Relaxed point defects in Zn3BeO4 (I-42m)

Each is one defect in a periodic cell, named by the atoms that it adds and removes. Nearby atoms may have rearranged, and its site needn't be the most stable one. Unless it was free, the lattice is the bulk crystal's, which may come from another functional.

Au in place of one Zn atom (AuBe10O40Zn29, charge +1), loosely relaxed in r2SCAN:
80
Lattice="-4.3749 0 8.6165 -8.7497 4.3749 0 -6.5623 -6.5623 -4.3083" pbc="T T T"
O -7.849 -5.28 -3.385
O -9.722 -3.401 -3.353
Zn -10.932 -4.371 -2.152
Zn -6.569 -4.381 -2.181
Zn -13.131 -2.188 -2.173
Zn -8.752 -2.181 -2.156
Zn -10.931 0.007 -2.12
O -9.964 -5.594 -0.96
O -11.906 -3.146 -0.968
O -7.511 -3.146 -0.984
O -14.374 -1.243 -0.995
O -9.972 -1.229 -0.955
O -5.606 -1.216 -0.956
O -7.519 1.218 -0.971
O -11.941 1.191 -0.932
Zn -13.134 -4.361 -0.005
Zn -8.735 -4.352 -0.016
Be -15.321 -2.188 -0.022
Be -10.939 -2.175 -0.006
Be -6.561 -2.182 -0.005
Zn -13.172 -0.037 0.011
Zn -8.752 -0.002 0.007
Zn -4.376 -0.005 0.007
Be -6.529 2.157 -0.032
Be -11.024 2.106 0.072
O -14.363 -3.137 0.948
O -16.267 -1.212 0.95
O -7.473 3.095 0.936
O -9.964 -3.131 0.956
O -5.612 -3.146 0.96
O -11.908 -1.233 0.958
O -7.518 -1.223 0.958
O -3.171 -1.239 0.986
O -9.994 1.206 0.985
O -5.592 1.229 0.962
Zn -10.942 -4.311 2.133
Zn -17.449 -2.19 2.127
Zn -13.152 -2.167 2.148
Zn -2.189 0.005 2.132
Zn -8.761 2.196 2.136
Zn -8.735 -2.169 2.16
Zn -4.411 -2.189 2.173
Zn -15.319 0.016 2.159
Zn -10.962 -0.019 2.172
Zn -6.564 0.007 2.15
O -9.564 -5.186 3.343
O -16.532 -3.407 3.337
O -12.174 -3.398 3.331
O -9.712 -0.959 3.349
O -14.099 -0.949 3.35
O -7.792 0.978 3.339
O -9.723 3.421 3.329
O -7.756 -3.368 3.368
O -5.331 -0.928 3.36
O -12.182 0.966 3.356
Be -13.17 -4.331 4.269
Zn -15.318 -2.167 4.316
Zn -10.941 -2.18 4.309
Zn -6.545 -2.146 4.324
Be -13.134 -0.001 4.31
Be -8.764 0.011 4.298
Be -4.368 0.019 4.308
Zn -10.947 2.195 4.285
Be -8.672 -4.286 4.373
O -9.704 -3.394 5.285
O -12.174 -0.959 5.262
O -7.808 -0.952 5.275
O -16.529 -0.94 5.296
O -14.099 0.963 5.275
O -9.724 0.969 5.252
O -5.328 0.971 5.293
O -12.174 3.431 5.293
Zn -10.935 -0.011 6.446
Zn -6.613 0.02 6.443
Zn -13.108 2.14 6.443
Zn -8.76 2.191 6.434
Zn -8.753 -2.182 6.491
O -7.542 1.235 7.642
O -5.753 -1.371 7.653
Au -4.381 0 8.211

Au in place of one Zn atom (AuBe10O40Zn29, charge +3), loosely relaxed in r2SCAN:
80
Lattice="-4.3749 0 8.6165 -8.7497 4.3749 0 -6.5623 -6.5623 -4.3083" pbc="T T T"
O -7.828 -5.505 -3.386
O -9.687 -3.441 -3.299
O -6.715 -5.319 -2.411
Zn -12.979 -2.302 -2.352
Zn -10.904 -0.001 -2.168
Zn -10.937 -4.379 -2.108
Zn -8.831 -2.155 -2.107
Au -6.332 -3.449 -1.981
O -5.792 -1.6 -1.175
O -9.996 -5.64 -0.968
O -11.938 -3.102 -0.97
O -7.49 1.184 -0.969
O -11.823 1.267 -0.977
O -10.003 -1.196 -0.917
O -7.753 -3.139 -0.644
Zn -13.103 -4.372 0.019
Be -10.959 -2.155 0.01
Zn -8.739 0.009 0.021
Be -6.533 2.118 -0.018
Be -10.863 2.207 0
Zn -8.895 -4.493 0.133
Be -6.663 -2.185 0.199
Zn -4.212 0.108 0.157
Zn -12.937 0.257 0.194
Be -15.581 -2.492 0.262
O -11.956 -1.194 0.939
O -14.363 -3.156 0.977
O -5.616 -3.153 1.008
O -10.035 -3.11 0.996
O -16.283 -1.303 0.97
O -3.159 -1.27 0.96
O -7.5 -1.158 1.037
O -9.966 1.244 0.963
O -5.563 1.186 0.954
O -7.498 3.074 0.953
Zn -10.892 0.001 2.145
Zn -10.921 -4.358 2.204
Zn -17.523 -2.256 2.217
Zn -13.113 -2.193 2.159
Zn -8.744 -2.194 2.16
Zn -4.379 -2.189 2.236
Zn -15.3 -0.084 2.152
Zn -6.543 0.04 2.23
Zn -8.738 2.17 2.163
Zn -2.221 -0.125 2.271
O -7.739 -3.437 3.284
O -14.079 -1.001 3.35
O -9.659 -0.913 3.329
O -12.169 0.895 3.335
O -9.676 -5.333 3.362
O -16.507 -3.457 3.372
O -12.136 -3.387 3.395
O -5.312 -0.95 3.368
O -7.771 1.014 3.368
O -9.733 3.314 3.417
Zn -10.919 -2.083 4.228
Be -8.663 -4.388 4.251
Be -13.129 -4.275 4.291
Zn -15.27 -2.223 4.289
Zn -6.532 -2.208 4.256
Be -13.141 -0.04 4.308
Be -8.703 0.038 4.297
Be -4.372 -0.018 4.334
Zn -10.994 2.062 4.37
O -9.452 -3.248 5.126
O -7.665 -0.864 5.203
O -14.08 0.943 5.245
O -16.504 -0.957 5.257
O -12.195 -0.997 5.286
O -9.686 0.914 5.319
O -5.273 1.005 5.268
O -12.153 3.388 5.286
Zn -8.455 -2.023 6.438
Zn -6.455 0.036 6.449
Zn -13.119 2.13 6.45
Zn -10.958 -0.034 6.451
Zn -8.725 2.116 6.507
O -5.568 -1.235 7.642
O -7.432 1.234 7.687
Zn -13.01 4.28 8.527

Au in place of one Zn atom (AuBe10O40Zn29, charge -1), loosely relaxed in r2SCAN:
80
Lattice="-4.3749 0 8.6165 -8.7497 4.3749 0 -6.5623 -6.5623 -4.3083" pbc="T T T"
O -9.784 -3.324 -3.367
O -7.952 -5.165 -3.235
Zn -10.94 -4.358 -2.166
Zn -6.571 -4.387 -2.183
Zn -13.151 -2.175 -2.193
Zn -8.755 -2.192 -2.15
Zn -10.92 0.026 -2.125
O -9.979 -5.589 -0.976
O -11.887 -3.119 -0.966
O -7.519 -3.129 -0.952
O -14.38 -1.243 -0.974
O -5.597 -1.23 -0.951
O -7.499 1.205 -0.951
O -9.971 -1.217 -0.949
O -11.975 1.15 -0.919
Zn -13.145 -4.346 -0.061
Zn -8.753 -4.374 -0.019
Be -15.334 -2.191 -0.014
Be -10.938 -2.181 -0.002
Be -6.566 -2.183 0.005
Zn -13.187 -0.053 0.024
Zn -8.743 0.002 0.007
Zn -4.324 -0.028 -0.009
Be -11.012 2.1 0.034
Be -6.518 2.149 0.033
O -14.37 -3.147 0.948
O -5.529 1.164 0.949
O -9.973 -3.133 0.958
O -5.62 -3.149 0.971
O -3.155 -1.27 0.987
O -16.276 -1.228 0.957
O -11.913 -1.246 0.972
O -7.521 -1.222 0.968
O -10.003 1.188 0.975
O -7.364 2.988 1.083
Zn -10.983 -4.358 2.134
Zn -17.519 -2.217 2.141
Zn -6.57 0.023 2.148
Zn -2.167 0.01 2.117
Zn -8.763 2.205 2.108
Zn -13.165 -2.183 2.156
Zn -8.743 -2.193 2.16
Zn -4.402 -2.198 2.171
Zn -15.35 0.018 2.162
Zn -10.951 -0.033 2.166
O -9.507 -5.105 3.247
O -16.54 -3.42 3.342
O -12.189 -3.386 3.346
O -14.103 -0.936 3.34
O -5.332 -0.938 3.332
O -12.175 0.943 3.345
O -7.814 0.951 3.345
O -9.717 3.408 3.333
O -7.714 -3.317 3.388
O -9.712 -0.971 3.358
Be -13.175 -4.317 4.336
Be -8.682 -4.27 4.338
Zn -10.947 -2.194 4.311
Zn -15.371 -2.133 4.293
Be -13.134 0.001 4.315
Be -8.751 0 4.311
Be -4.369 0.023 4.27
Zn -10.934 2.177 4.272
Zn -6.513 -2.122 4.364
O -5.35 0.992 5.198
O -12.162 3.407 5.205
O -9.701 -3.38 5.285
O -12.168 -0.96 5.27
O -16.538 -0.9 5.294
O -7.798 -0.936 5.297
O -14.065 0.966 5.285
O -9.723 0.959 5.262
Zn -8.732 -2.184 6.489
Zn -10.929 -0.016 6.463
Zn -6.542 0.058 6.459
Zn -13.072 2.196 6.473
Zn -8.762 2.185 6.455
O -5.807 -1.432 7.569
O -7.532 1.254 7.654
Au -4.375 0.011 8.092

Au in place of one Zn atom (AuBe10O40Zn29, atomic moments summing to 0.9 μB), loosely relaxed in r2SCAN:
80
Lattice="-4.3749 0 8.6165 -8.7497 4.3749 0 -6.5623 -6.5623 -4.3083" pbc="T T T"
O -9.751 -3.366 -3.36
O -7.897 -5.23 -3.313
Zn -10.932 -4.367 -2.157
Zn -6.568 -4.385 -2.182
Zn -13.137 -2.184 -2.18
Zn -8.753 -2.184 -2.155
Zn -10.926 0.018 -2.126
O -9.969 -5.592 -0.963
O -11.897 -3.137 -0.967
O -7.514 -3.137 -0.972
O -14.375 -1.245 -0.986
O -9.973 -1.223 -0.955
O -5.602 -1.222 -0.955
O -7.51 1.214 -0.962
O -11.962 1.166 -0.926
Zn -13.139 -4.358 -0.03
Zn -8.74 -4.361 -0.017
Be -15.324 -2.192 -0.02
Be -10.938 -2.179 -0.005
Be -6.563 -2.182 -0.002
Zn -13.182 -0.046 0.02
Zn -8.75 0 0.005
Zn -4.352 -0.018 0.002
Be -11.02 2.103 0.046
Be -6.523 2.152 -0.002
O -14.365 -3.145 0.949
O -16.265 -1.216 0.947
O -9.966 -3.131 0.954
O -5.618 -3.147 0.965
O -3.163 -1.255 0.985
O -11.909 -1.241 0.964
O -7.519 -1.221 0.96
O -9.999 1.199 0.976
O -5.563 1.199 0.957
O -7.427 3.049 1.001
Zn -10.954 -4.332 2.132
Zn -17.468 -2.189 2.134
Zn -2.181 0.005 2.126
Zn -8.763 2.199 2.123
Zn -13.157 -2.175 2.151
Zn -8.739 -2.179 2.158
Zn -4.407 -2.193 2.171
Zn -15.337 0.018 2.161
Zn -10.96 -0.022 2.167
Zn -6.564 0.011 2.151
O -9.537 -5.148 3.29
O -16.536 -3.413 3.34
O -12.18 -3.397 3.337
O -9.714 -0.963 3.35
O -14.1 -0.942 3.343
O -7.803 0.965 3.339
O -9.721 3.414 3.332
O -7.736 -3.341 3.376
O -5.328 -0.933 3.351
O -12.178 0.959 3.352
Be -13.172 -4.326 4.301
Be -8.677 -4.279 4.35
Zn -10.944 -2.187 4.306
Zn -15.342 -2.149 4.305
Zn -6.531 -2.137 4.342
Be -13.134 0.002 4.311
Be -8.761 0.006 4.302
Be -4.368 0.022 4.297
Zn -10.945 2.193 4.285
O -9.704 -3.389 5.281
O -12.171 -0.959 5.263
O -16.535 -0.923 5.291
O -7.808 -0.946 5.282
O -14.08 0.966 5.28
O -9.725 0.965 5.255
O -5.339 0.978 5.258
O -12.166 3.428 5.265
Zn -8.761 2.186 6.445
Zn -8.744 -2.185 6.489
Zn -10.933 -0.012 6.452
Zn -6.586 0.029 6.451
Zn -13.094 2.171 6.461
O -5.779 -1.399 7.607
O -7.537 1.242 7.648
Au -4.38 0.008 8.2

Au in place of one Zn atom (AuBe10O40Zn29, charge +2, atomic moments summing to 0.9 μB), loosely relaxed in r2SCAN:
80
Lattice="-4.3749 0 8.6165 -8.7497 4.3749 0 -6.5623 -6.5623 -4.3083" pbc="T T T"
O -7.77 -5.349 -3.377
O -9.71 -3.403 -3.334
Zn -10.93 -4.394 -2.152
Au -6.086 -4.425 -2.154
Zn -10.925 -0.008 -2.15
Zn -13.115 -2.268 -2.138
Zn -8.721 -2.211 -2.145
O -9.962 -5.61 -0.968
O -11.897 -3.165 -0.952
O -7.465 -3.187 -0.955
O -9.966 -1.247 -0.974
O -5.579 -1.229 -0.965
O -11.911 1.228 -0.98
O -7.527 1.234 -0.963
O -14.339 -1.377 -0.749
Zn -8.74 -4.413 0.009
Be -10.922 -2.205 -0.005
Be -6.5 -2.184 0.012
Zn -8.748 0.004 -0.013
Zn -4.371 -0.003 0.027
Be -10.928 2.197 -0.01
Be -6.577 2.179 0.009
Be -15.394 -2.294 0.113
Zn -13.056 0.018 0.08
O -9.946 -3.159 0.94
O -7.511 -1.247 0.921
O -9.98 1.227 0.934
O -14.386 -3.218 1.009
O -5.57 -3.151 0.974
O -16.298 -1.256 1
O -11.886 -1.258 0.977
O -3.12 -1.215 0.971
O -5.609 1.226 0.964
O -7.542 3.148 0.969
Zn -10.95 -4.366 2.133
Zn -13.174 -2.19 2.142
Zn -8.75 -2.164 2.135
Zn -15.305 -0.008 2.137
Zn -10.947 0.033 2.132
Zn -6.577 0.002 2.141
Zn -17.539 -2.226 2.164
Zn -4.357 -2.162 2.171
Zn -2.16 0.003 2.166
Zn -8.777 2.18 2.153
O -9.725 -5.324 3.332
O -12.179 -3.402 3.323
O -7.776 -3.401 3.312
O -9.7 -0.918 3.299
O -5.34 -0.947 3.328
O -12.188 0.94 3.343
O -7.793 0.967 3.325
O -16.55 -3.406 3.381
O -14.119 -0.971 3.365
O -9.737 3.388 3.369
Be -8.748 -4.345 4.193
Zn -11.055 -2.037 4.177
Be -13.128 -4.33 4.297
Zn -15.339 -2.177 4.326
Zn -6.558 -2.17 4.288
Be -13.163 0.008 4.317
Be -8.748 0.02 4.292
Be -4.377 -0.003 4.304
Zn -10.968 2.148 4.321
Zn -6.578 2.164 4.319
O -9.731 -3.204 5.045
O -7.778 -0.939 5.245
O -16.646 -0.904 5.313
O -12.202 -0.934 5.294
O -14.123 0.963 5.26
O -9.711 0.954 5.278
O -5.33 0.96 5.26
O -12.181 3.395 5.262
Zn -8.719 -2.123 6.441
Zn -13.14 2.165 6.45
Zn -10.944 0.002 6.474
Zn -6.559 0.012 6.452
Zn -8.777 2.142 6.524
O -5.613 -1.23 7.636
O -7.502 1.212 7.693
Zn -13.118 4.337 8.562
